Relaxed structures from a DFT study of the ligand transfer O* + CCl4 → O-CCl3* + Cl*, which hands Cl to a top Zn atom (originally bonded to 3 O) on bare wurtzite ZnO(10-10)

They can include metastable forms and reference structures, such as a clean host or a free molecule. Learned potentials proposed many of the starting structures, and made any amorphous part.

A slab (64 O and 64 Zn atoms), relaxed in r2SCAN+rVV10 with the first 64 atoms held:
128
Lattice="12.232 0 0 -5.4269 10.9622 0 0 0 27.5" pbc="T T F"
O 2.527 0.332 6
O 8.643 0.332 6
O 4.228 3.072 6
O 10.344 3.072 6
O -0.187 5.813 6
O 5.929 5.813 6
O 1.514 8.554 6
O 7.63 8.554 6
Zn 0.992 1.289 6.344
Zn 7.108 1.289 6.344
Zn 2.693 4.03 6.344
Zn 8.809 4.03 6.344
Zn -1.722 6.77 6.344
Zn 4.394 6.77 6.344
Zn -0.02 9.511 6.344
Zn 6.096 9.511 6.344
Zn 3.892 1.382 6.815
Zn 10.008 1.382 6.815
Zn -0.522 4.123 6.815
Zn 5.593 4.123 6.815
Zn 1.179 6.863 6.815
Zn 7.295 6.863 6.815
Zn -3.236 9.604 6.815
Zn 2.88 9.604 6.815
O 5.562 0.35 6.964
O 11.678 0.35 6.964
O 1.147 3.091 6.964
O 7.263 3.091 6.964
O 2.848 5.832 6.964
O 8.964 5.832 6.964
O -1.566 8.572 6.964
O 4.55 8.572 6.964
O 3.349 1.715 8.765
O 9.465 1.715 8.765
O -1.066 4.455 8.765
O 5.05 4.455 8.765
O 0.635 7.196 8.765
O 6.751 7.196 8.765
O -3.779 9.936 8.765
O 2.336 9.936 8.765
Zn 6.102 0.01 8.878
Zn 12.218 0.01 8.878
Zn 1.687 2.75 8.878
Zn 7.803 2.75 8.878
Zn 3.389 5.491 8.878
Zn 9.505 5.491 8.878
Zn -1.026 8.231 8.878
Zn 5.09 8.231 8.878
Zn 3.021 0.02 9.675
Zn 9.136 0.02 9.675
Zn 4.722 2.76 9.675
Zn 10.838 2.76 9.675
Zn 0.307 5.501 9.675
Zn 6.423 5.501 9.675
Zn 2.008 8.242 9.675
Zn 8.124 8.242 9.675
O 0.285 1.722 9.758
O 6.401 1.722 9.758
O 1.986 4.463 9.758
O 8.102 4.463 9.758
O -2.428 7.203 9.758
O 3.688 7.203 9.758
O -0.727 9.944 9.758
O 5.389 9.944 9.758
O 2.491 0.351 11.558
O 8.607 0.351 11.558
Zn 0.814 1.392 11.642
Zn 6.93 1.393 11.642
O 4.193 3.091 11.558
O 10.308 3.091 11.558
Zn 2.515 4.133 11.642
Zn 8.631 4.132 11.642
O -0.222 5.832 11.558
O 5.894 5.832 11.558
Zn -1.9 6.873 11.642
Zn 4.216 6.874 11.642
O 1.479 8.572 11.558
O 7.595 8.572 11.558
Zn -0.198 9.614 11.642
Zn 5.918 9.614 11.642
Zn 3.894 1.378 12.439
Zn 10.01 1.378 12.439
Zn -0.522 4.119 12.439
Zn 5.595 4.119 12.439
Zn 1.18 6.859 12.438
Zn 7.296 6.859 12.438
Zn -3.235 9.6 12.439
Zn 2.881 9.6 12.439
O 5.557 0.346 12.554
O 11.673 0.346 12.554
O 1.142 3.087 12.553
O 7.258 3.087 12.554
O 2.844 5.828 12.553
O 8.959 5.827 12.553
O -1.571 8.568 12.553
O 4.545 8.568 12.554
O 3.353 1.715 14.351
O 9.469 1.714 14.351
O -1.063 4.454 14.351
O 5.053 4.455 14.351
O 0.64 7.196 14.351
O 6.757 7.196 14.351
O -3.775 9.936 14.351
O 2.341 9.935 14.351
Zn 6.099 0.009 14.502
Zn 12.216 0.009 14.502
Zn 7.801 2.75 14.502
Zn 1.684 2.751 14.502
Zn 3.384 5.491 14.502
Zn 9.5 5.49 14.501
Zn -1.028 8.231 14.502
Zn 5.089 8.231 14.502
Zn -1.216 2.651 14.969
Zn 4.901 2.652 14.969
Zn 0.482 5.394 14.97
Zn 6.6 5.393 14.97
Zn -3.927 8.133 14.97
Zn 2.188 8.133 14.97
Zn -2.228 10.875 14.97
Zn 3.888 10.873 14.969
O 0.321 1.698 15.32
O 6.436 1.698 15.32
O 2.019 4.441 15.32
O 8.136 4.439 15.321
O -2.391 7.178 15.32
O 3.724 7.179 15.321
O -0.693 9.921 15.321
O 5.424 9.92 15.321

A slab (1 C, 4 Cl, 64 O and 64 Zn atoms), relaxed in r2SCAN+rVV10 with the first 64 atoms held:
133
Lattice="12.232 0 0 -5.4269 10.9622 0 0 0 27.5" pbc="T T F"
O 2.527 0.332 6
O 8.643 0.332 6
O 4.228 3.072 6
O 10.344 3.072 6
O -0.187 5.813 6
O 5.929 5.813 6
O 1.514 8.554 6
O 7.63 8.554 6
Zn 0.992 1.289 6.344
Zn 7.108 1.289 6.344
Zn 2.693 4.03 6.344
Zn 8.809 4.03 6.344
Zn -1.722 6.77 6.344
Zn 4.394 6.77 6.344
Zn -0.02 9.511 6.344
Zn 6.096 9.511 6.344
Zn 3.892 1.382 6.815
Zn 10.008 1.382 6.815
Zn -0.522 4.123 6.815
Zn 5.593 4.123 6.815
Zn 1.179 6.863 6.815
Zn 7.295 6.863 6.815
Zn -3.236 9.604 6.815
Zn 2.88 9.604 6.815
O 5.562 0.35 6.964
O 11.678 0.35 6.964
O 1.147 3.091 6.964
O 7.263 3.091 6.964
O 2.848 5.832 6.964
O 8.964 5.832 6.964
O -1.566 8.572 6.964
O 4.55 8.572 6.964
O 3.349 1.715 8.765
O 9.465 1.715 8.765
O -1.066 4.455 8.765
O 5.05 4.455 8.765
O 0.635 7.196 8.765
O 6.751 7.196 8.765
O -3.779 9.936 8.765
O 2.336 9.936 8.765
Zn 6.102 0.01 8.878
Zn 12.218 0.01 8.878
Zn 1.687 2.75 8.878
Zn 7.803 2.75 8.878
Zn 3.389 5.491 8.878
Zn 9.505 5.491 8.878
Zn -1.026 8.231 8.878
Zn 5.09 8.231 8.878
Zn 3.021 0.02 9.675
Zn 9.136 0.02 9.675
Zn 4.722 2.76 9.675
Zn 10.838 2.76 9.675
Zn 0.307 5.501 9.675
Zn 6.423 5.501 9.675
Zn 2.008 8.242 9.675
Zn 8.124 8.242 9.675
O 0.285 1.722 9.758
O 6.401 1.722 9.758
O 1.986 4.463 9.758
O 8.102 4.463 9.758
O -2.428 7.203 9.758
O 3.688 7.203 9.758
O -0.727 9.944 9.758
O 5.389 9.944 9.758
O 2.491 0.349 11.559
O 8.603 0.355 11.558
Zn 0.817 1.392 11.639
Zn 6.923 1.396 11.643
O 4.195 3.09 11.563
O 10.308 3.089 11.559
Zn 2.517 4.134 11.643
Zn 8.627 4.127 11.639
O -0.22 5.83 11.559
O 5.897 5.834 11.56
Zn -1.899 6.872 11.64
Zn 4.218 6.872 11.64
O 1.482 8.573 11.559
O 7.595 8.572 11.554
Zn -0.196 9.618 11.639
Zn 5.922 9.61 11.637
Zn 3.889 1.376 12.445
Zn 10.006 1.38 12.436
Zn -0.522 4.119 12.439
Zn 5.594 4.125 12.443
Zn 1.178 6.861 12.439
Zn 7.305 6.864 12.447
Zn -3.234 9.592 12.444
Zn 2.877 9.605 12.436
O 11.669 0.347 12.549
O 8.96 5.82 12.543
O -1.565 8.569 12.543
O 5.557 0.346 12.563
O 1.142 3.086 12.558
O 7.256 3.086 12.564
O 2.844 5.829 12.56
O 4.541 8.572 12.551
O -1.078 4.46 14.349
O 0.628 7.204 14.35
O 6.757 7.191 14.341
O -3.765 9.941 14.335
O 3.355 1.713 14.362
O 9.473 1.705 14.357
O 5.054 4.459 14.359
O 2.351 9.936 14.356
Zn 0.001 0.016 14.474
Zn 6.104 0.006 14.507
Zn 1.684 2.749 14.507
Zn 7.806 2.747 14.51
Zn 3.379 5.491 14.508
Zn 9.479 5.506 14.49
Zn -1.052 8.24 14.49
Zn 5.085 8.211 14.477
Zn -1.215 2.661 14.967
Zn 4.908 2.653 14.966
Zn 0.469 5.399 14.963
Zn 6.605 5.398 14.977
Zn 2.178 8.13 14.967
Zn -2.229 10.869 14.984
Zn 3.9 10.867 14.971
Zn -3.996 8.178 15.11
O 0.313 1.697 15.324
O 6.44 1.696 15.329
O 2.004 4.445 15.318
O 8.138 4.436 15.338
O -2.425 7.197 15.281
O 3.719 7.185 15.327
O -0.683 9.918 15.337
O 5.442 9.907 15.315
Cl 7.076 8.981 17.257
Cl -2.337 9.082 17.943
Cl 8.425 6.596 18.232
C -3.881 8.35 18.393
Cl -4.333 8.805 20.035

A slab (1 C, 4 Cl, 64 O and 64 Zn atoms), relaxed in r2SCAN+rVV10 with the first 64 atoms held:
133
Lattice="12.232 0 0 -5.4269 10.9622 0 0 0 27.5" pbc="T T F"
O 2.527 0.332 6
O 8.643 0.332 6
O 4.228 3.072 6
O 10.344 3.072 6
O -0.187 5.813 6
O 5.929 5.813 6
O 1.514 8.554 6
O 7.63 8.554 6
Zn 0.992 1.289 6.344
Zn 7.108 1.289 6.344
Zn 2.693 4.03 6.344
Zn 8.809 4.03 6.344
Zn -1.722 6.77 6.344
Zn 4.394 6.77 6.344
Zn -0.02 9.511 6.344
Zn 6.096 9.511 6.344
Zn 3.892 1.382 6.815
Zn 10.008 1.382 6.815
Zn -0.522 4.123 6.815
Zn 5.593 4.123 6.815
Zn 1.179 6.863 6.815
Zn 7.295 6.863 6.815
Zn -3.236 9.604 6.815
Zn 2.88 9.604 6.815
O 5.562 0.35 6.964
O 11.678 0.35 6.964
O 1.147 3.091 6.964
O 7.263 3.091 6.964
O 2.848 5.832 6.964
O 8.964 5.832 6.964
O -1.566 8.572 6.964
O 4.55 8.572 6.964
O 3.349 1.715 8.765
O 9.465 1.715 8.765
O -1.066 4.455 8.765
O 5.05 4.455 8.765
O 0.635 7.196 8.765
O 6.751 7.196 8.765
O -3.779 9.936 8.765
O 2.336 9.936 8.765
Zn 6.102 0.01 8.878
Zn 12.218 0.01 8.878
Zn 1.687 2.75 8.878
Zn 7.803 2.75 8.878
Zn 3.389 5.491 8.878
Zn 9.505 5.491 8.878
Zn -1.026 8.231 8.878
Zn 5.09 8.231 8.878
Zn 3.021 0.02 9.675
Zn 9.136 0.02 9.675
Zn 4.722 2.76 9.675
Zn 10.838 2.76 9.675
Zn 0.307 5.501 9.675
Zn 6.423 5.501 9.675
Zn 2.008 8.242 9.675
Zn 8.124 8.242 9.675
O 0.285 1.722 9.758
O 6.401 1.722 9.758
O 1.986 4.463 9.758
O 8.102 4.463 9.758
O -2.428 7.203 9.758
O 3.688 7.203 9.758
O -0.727 9.944 9.758
O 5.389 9.944 9.758
O 2.491 0.349 11.562
O 8.607 0.35 11.558
Zn 0.813 1.392 11.644
Zn 6.928 1.39 11.64
O 4.197 3.093 11.56
O 10.311 3.089 11.559
Zn 2.518 4.128 11.64
Zn 8.632 4.132 11.641
O -0.221 5.832 11.558
O 5.894 5.831 11.554
Zn -1.897 6.877 11.639
Zn 4.222 6.87 11.637
O 1.476 8.575 11.558
O 7.595 8.569 11.558
Zn -0.201 9.618 11.642
Zn 5.922 9.613 11.64
Zn 3.893 1.382 12.441
Zn 10.008 1.378 12.44
Zn -0.524 4.12 12.439
Zn 7.297 6.849 12.445
Zn 1.179 6.861 12.434
Zn -3.24 9.597 12.445
Zn 2.878 9.602 12.436
O 7.26 3.081 12.545
Zn 5.604 4.125 12.451
O 2.842 5.829 12.548
O 8.967 5.828 12.544
O 4.54 8.569 12.549
O 5.557 0.347 12.56
O 11.672 0.344 12.559
O 1.142 3.088 12.558
O -1.571 8.57 12.557
O 5.052 4.452 14.346
O 6.762 7.199 14.335
O 3.355 1.715 14.358
O 9.457 1.721 14.351
O -1.076 4.461 14.35
O 0.649 7.196 14.352
O -3.774 9.929 14.363
O 2.344 9.931 14.355
Zn 6.103 0.012 14.506
Zn 12.217 0.005 14.509
Zn 1.685 2.75 14.508
Zn 7.785 2.768 14.494
Zn 3.38 5.473 14.478
Zn 9.477 5.497 14.493
Zn -1.022 8.235 14.498
Zn 5.103 8.238 14.477
Zn -1.223 2.655 14.961
Zn 4.906 2.656 14.975
Zn 0.472 5.392 14.965
Zn -3.933 8.122 14.986
Zn 2.195 8.131 14.967
Zn -2.224 10.872 14.968
Zn 3.889 10.882 14.967
Zn 6.531 5.438 15.117
O 0.312 1.701 15.32
O 6.44 1.697 15.334
O 2.012 4.446 15.324
O 8.102 4.459 15.29
O -2.377 7.18 15.326
O 3.735 7.169 15.314
O -0.687 9.921 15.326
O 5.417 9.918 15.326
Cl 5.386 6.305 17.265
Cl 8.22 6.515 17.846
Cl 6.819 4.036 18.396
C 6.704 5.794 18.408
Cl 6.294 6.379 20.019

A slab (1 C, 4 Cl, 64 O and 64 Zn atoms), relaxed in r2SCAN+rVV10 with the first 64 atoms held:
133
Lattice="12.232 0 0 -5.4269 10.9622 0 0 0 27.5" pbc="T T F"
O 2.527 0.332 6
O 8.643 0.332 6
O 4.228 3.072 6
O 10.344 3.072 6
O -0.187 5.813 6
O 5.929 5.813 6
O 1.514 8.554 6
O 7.63 8.554 6
Zn 0.992 1.289 6.344
Zn 7.108 1.289 6.344
Zn 2.693 4.03 6.344
Zn 8.809 4.03 6.344
Zn -1.722 6.77 6.344
Zn 4.394 6.77 6.344
Zn -0.02 9.511 6.344
Zn 6.096 9.511 6.344
Zn 3.892 1.382 6.815
Zn 10.008 1.382 6.815
Zn -0.522 4.123 6.815
Zn 5.593 4.123 6.815
Zn 1.179 6.863 6.815
Zn 7.295 6.863 6.815
Zn -3.236 9.604 6.815
Zn 2.88 9.604 6.815
O 5.562 0.35 6.964
O 11.678 0.35 6.964
O 1.147 3.091 6.964
O 7.263 3.091 6.964
O 2.848 5.832 6.964
O 8.964 5.832 6.964
O -1.566 8.572 6.964
O 4.55 8.572 6.964
O 3.349 1.715 8.765
O 9.465 1.715 8.765
O -1.066 4.455 8.765
O 5.05 4.455 8.765
O 0.635 7.196 8.765
O 6.751 7.196 8.765
O -3.779 9.936 8.765
O 2.336 9.936 8.765
Zn 6.102 0.01 8.878
Zn 12.218 0.01 8.878
Zn 1.687 2.75 8.878
Zn 7.803 2.75 8.878
Zn 3.389 5.491 8.878
Zn 9.505 5.491 8.878
Zn -1.026 8.231 8.878
Zn 5.09 8.231 8.878
Zn 3.021 0.02 9.675
Zn 9.136 0.02 9.675
Zn 4.722 2.76 9.675
Zn 10.838 2.76 9.675
Zn 0.307 5.501 9.675
Zn 6.423 5.501 9.675
Zn 2.008 8.242 9.675
Zn 8.124 8.242 9.675
O 0.285 1.722 9.758
O 6.401 1.722 9.758
O 1.986 4.463 9.758
O 8.102 4.463 9.758
O -2.428 7.203 9.758
O 3.688 7.203 9.758
O -0.727 9.944 9.758
O 5.389 9.944 9.758
O 2.491 0.342 11.564
O 8.605 0.353 11.559
Zn 0.821 1.392 11.637
Zn 6.925 1.394 11.643
O 4.195 3.09 11.562
O 10.308 3.09 11.558
Zn 2.517 4.134 11.642
Zn 8.627 4.129 11.64
O -0.221 5.831 11.559
O 5.902 5.836 11.564
Zn -1.899 6.872 11.639
Zn 4.22 6.87 11.639
O 1.48 8.573 11.558
O 7.596 8.572 11.557
Zn -0.198 9.616 11.64
Zn 5.922 9.61 11.637
Zn 3.891 1.376 12.441
Zn 10.009 1.38 12.434
Zn -0.522 4.119 12.436
Zn 5.595 4.124 12.441
Zn 1.179 6.861 12.437
Zn 2.878 9.603 12.435
O 11.672 0.348 12.546
O 8.96 5.822 12.543
Zn 7.306 6.869 12.459
O -1.568 8.567 12.544
O 4.542 8.57 12.548
Zn -3.239 9.588 12.458
O 5.557 0.346 12.56
O 1.142 3.087 12.556
O 7.256 3.085 12.56
O 2.845 5.829 12.557
O -1.074 4.458 14.347
O 0.633 7.202 14.347
O 3.353 1.717 14.356
O 9.473 1.709 14.353
O 5.051 4.458 14.355
O 6.771 7.199 14.363
O -3.769 9.924 14.361
O 2.346 9.934 14.353
Zn 0.005 0.018 14.471
Zn 6.099 0.004 14.506
Zn 7.803 2.748 14.507
Zn 1.685 2.755 14.504
Zn 3.379 5.491 14.505
Zn 9.482 5.502 14.486
Zn -1.046 8.237 14.487
Zn 5.089 8.208 14.474
Zn -1.215 2.658 14.967
Zn 4.907 2.653 14.967
Zn 0.47 5.398 14.961
Zn 6.601 5.397 14.975
Zn 2.182 8.129 14.967
Zn -2.23 10.876 14.976
Zn 3.892 10.871 14.963
Zn -3.977 8.166 15.149
O 0.317 1.699 15.32
O 6.439 1.695 15.324
O 2.007 4.447 15.321
O 8.136 4.438 15.326
O -2.404 7.184 15.294
O 3.723 7.184 15.322
O -0.694 9.918 15.325
O 5.437 9.913 15.289
Cl 6.882 9.027 17.331
Cl -3.001 7.582 18.258
C 7.807 8.458 18.79
Cl 6.75 7.413 19.744
Cl -3.961 9.878 19.734
